Relaxed crystal structures

Bi2Mn2O7 (C2/m), relaxed in r2SCAN+U:
{"group": "C2/m", "cell": {"a": 6.853, "b": 9.24, "c": 5.451, "beta": 99.55}, "sites": [["Mn", "4g", 0, 0.3048, 0], ["Bi", "4i", 0.2621, 0, 0.3862], ["O", "2c", 0, 0, 0.5], ["O", "4i", 0.4371, 0, 0.7408], ["O", "8j", 0.2399, 0.1868, 0.1913]]}

Mn2Sb2O7 (C2/m), relaxed in r2SCAN+U:
{"group": "C2/m", "cell": {"a": 6.51, "b": 9.393, "c": 5.292, "beta": 98.93}, "sites": [["Mn", "4g", 0, 0.2997, 0], ["Sb", "4i", 0.2615, 0, 0.3826], ["O", "2c", 0, 0, 0.5], ["O", "4i", 0.4307, 0, 0.7189], ["O", "8j", 0.2346, 0.1717, 0.199]]}
